Relaxed crystal structures

RbFeS2 (Immm), relaxed in r2SCAN:
{"group": "Immm", "cell": {"a": 5.412, "b": 6.938, "c": 11.534}, "sites": [["Rb", "4i", 0, 0, 0.3264], ["Fe", "4e", 0.249, 0, 0], ["S", "4g", 0, 0.254, 0], ["S", "4j", 0.5, 0, 0.1543]]}

Na5FeS4 (P21/m), relaxed in r2SCAN:
{"group": "P2_1/m", "cell": {"a": 7.689, "b": 8.595, "c": 6.691, "beta": 88.65}, "sites": [["Fe", "2e", 0.3169, 0.25, 0.6432], ["S", "2e", 0.3124, 0.25, 0.3], ["S", "2e", 0.5987, 0.25, 0.7512], ["S", "4f", 0.1777, 0.028, 0.7651], ["Na", "2e", 0.3457, 0.75, 0.6683], ["Na", "4f", 0.8353, 0.0276, 0.6525], ["Na", "2e", 0.0316, 0.25, 0.0354], ["Na", "2b", 0.5, 0, 0]]}

Na7Fe2S6 (C2/m), relaxed in r2SCAN:
{"group": "C2/m", "cell": {"a": 7.462, "b": 12.986, "c": 6.717, "beta": 92.03}, "sites": [["Fe", "4i", 0.1606, 0, 0.6317], ["S", "4i", 0.1399, 0, 0.2801], ["S", "8j", 0.304, 0.1451, 0.7558], ["Na", "8j", 0.1557, 0.3301, 0.6592], ["Na", "2b", 0.5, 0, 0], ["Na", "4g", 0, 0.152, 0]]}

BaFe2S3 (Amm2), relaxed in r2SCAN:
{"group": "Amm2", "cell": {"a": 5.239, "b": 8.826, "c": 11.66}, "sites": [["Ba", "2a", 0, 0, 0.686], ["Ba", "2b", 0.5, 0, 0.2991], ["Fe", "8f", 0.2396, 0.1472, -0.0062], ["S", "2a", 0, 0, 0.1257], ["S", "2b", 0.5, 0, 0.8797], ["S", "4d", 0, 0.2881, 0.8717], ["S", "4e", 0.5, 0.2879, 0.1085]]}

RbFe2S3 (Cmcm), relaxed in r2SCAN:
{"group": "Cmcm", "cell": {"a": 9.247, "b": 11.447, "c": 5.495}, "sites": [["Rb", "4c", 0, 0.1702, 0.25], ["Fe", "8e", 0.3556, 0, 0], ["S", "4c", 0, 0.6136, 0.25], ["S", "8g", 0.2265, 0.8907, 0.25]]}

KFe4S5 (C2/m), relaxed in r2SCAN:
{"group": "I2/m", "cell": {"a": 8.477, "b": 13.733, "c": 8.277, "beta": 91.52}, "sites": [["K", "4i", 0.3952, 0, 0.2139], ["Fe", "8j", 0.2135, 0.2441, 0.0897], ["Fe", "8j", 0.9068, 0.2408, 0.2145], ["S", "8j", 0.113, 0.1495, 0.2898], ["S", "8j", 0.6983, 0.1501, 0.1161], ["S", "4g", 0, 0.336, 0]]}

BaFe4S5 (C2/m), relaxed in r2SCAN:
{"group": "I2/m", "cell": {"a": 8.378, "b": 13.523, "c": 8.248, "beta": 90.91}, "sites": [["Ba", "4i", 0.3845, 0, 0.2122], ["Fe", "8j", 0.2148, 0.2435, 0.0885], ["Fe", "8j", 0.8976, 0.243, 0.2131], ["S", "8j", 0.107, 0.1492, 0.2943], ["S", "8j", 0.6957, 0.1381, 0.1099], ["S", "4g", 0, 0.3406, 0]]}

K3Fe2S4 (P1), relaxed in r2SCAN:
{"group": "P1", "cell": {"a": 5.744, "b": 6.697, "c": 6.977, "alpha": 110.88, "beta": 92.63, "gamma": 104.39}, "sites": [["K", "1a", 0, 0, 0], ["K", "1a", 0.1847, 0.6729, 0.516], ["K", "1a", 0.5222, 0.0713, 0.3141], ["Fe", "1a", 0.3652, 0.3683, 0.7902], ["Fe", "1a", 0.8591, 0.3593, 0.7864], ["S", "1a", 0.043, 0.15, 0.5246], ["S", "1a", 0.185, 0.5804, 0.0401], ["S", "1a", 0.5479, 0.1459, 0.8837], ["S", "1a", 0.6654, 0.5578, 0.6668]]}

RbFeS2 (C2), relaxed in r2SCAN:
{"group": "C2", "cell": {"a": 10.512, "b": 10.458, "c": 8.195, "beta": 112.02}, "sites": [["Fe", "4c", 0.1712, 0.125, 0.1657], ["Fe", "4c", 0.9303, 0.8799, 0.1795], ["S", "4c", 0.1094, 0.0074, 0.3587], ["S", "4c", 0.3454, 0.2461, 0.3252], ["S", "4c", 0.2445, -0.0003, -0.0043], ["S", "2a", 0, 0.2525, 0], ["S", "2a", 0, 0.76, 0], ["Rb", "4c", 0.3245, 0.7448, 0.2732], ["Rb", "4c", 0.5833, 0.0098, 0.2749]]}

Na9Fe3S8 (Cm), relaxed in r2SCAN:
{"group": "Cm", "cell": {"a": 7.488, "b": 18.664, "c": 6.95, "beta": 68.02}, "sites": [["Fe", "2a", 0.251, 0, 0], ["Fe", "4b", 0.4811, 0.1154, -0.0347], ["S", "2a", 0.5174, 0, 0.1104], ["S", "2a", -0.0337, 0, 0.2744], ["S", "4b", 0.2742, 0.0977, 0.7846], ["S", "4b", 0.3558, 0.1955, 0.2316], ["S", "4b", 0.7657, 0.1583, 0.7265], ["Na", "4b", 0.6576, 0.2721, -0.0128], ["Na", "4b", 0.8645, 0.0897, 0.0229], ["Na", "2a", 0.5772, 0, 0.5277], ["Na", "4b", 0.5346, 0.2181, 0.5171], ["Na", "4b", 1.1129, 0.0959, 0.4747]]}

Na3Fe4S6 (Cm), relaxed in r2SCAN:
{"group": "Cm", "cell": {"a": 17.28, "b": 5.451, "c": 6.066, "beta": 103.5}, "sites": [["Fe", "4b", 0.082, 0.2515, 0], ["Fe", "4b", 0.9276, 0.2459, -0.0434], ["S", "2a", 0.9947, 0, 0.7575], ["S", "2a", 0.0158, 0.5, 0.2009], ["S", "2a", 0.1733, 0, 0.2297], ["S", "2a", 0.869, 0, 0.1666], ["S", "2a", 0.146, 0.5, 0.8059], ["S", "2a", 0.84, 0.5, 0.7363], ["Na", "2a", 0.2301, 0.5, 0.3558], ["Na", "2a", 0.8497, 0.5, 0.2968], ["Na", "2a", 0.177, 0, 0.6951]]}

Li7Fe4S8 (Cm), relaxed in r2SCAN:
{"group": "Cm", "cell": {"a": 15.81, "b": 7.683, "c": 5.74, "beta": 91.14}, "sites": [["Fe", "2a", 0.117, 0, 0], ["Fe", "2a", 0.8757, 0, -0.0487], ["Fe", "4b", -0.0044, 0.2518, -0.0301], ["S", "2a", -0.0062, 0, 0.1918], ["S", "2a", -0.0045, 0.5, 0.2], ["S", "4b", 0.1223, 0.2494, 0.7721], ["S", "4b", 0.8759, 0.2492, 0.7352], ["S", "2a", 0.2312, 0, 0.2629], ["S", "2a", 0.7667, 0, 0.2118], ["Li", "4b", 0.2607, 0.2238, 0], ["Li", "4b", 0.2416, 0.2654, 0.4899], ["Li", "2a", 0.134, 0.5, 0.0293], ["Li", "2a", 0.0625, 0.5, 0.5681], ["Li", "2a", 0.8729, 0.5, 0.4495]]}
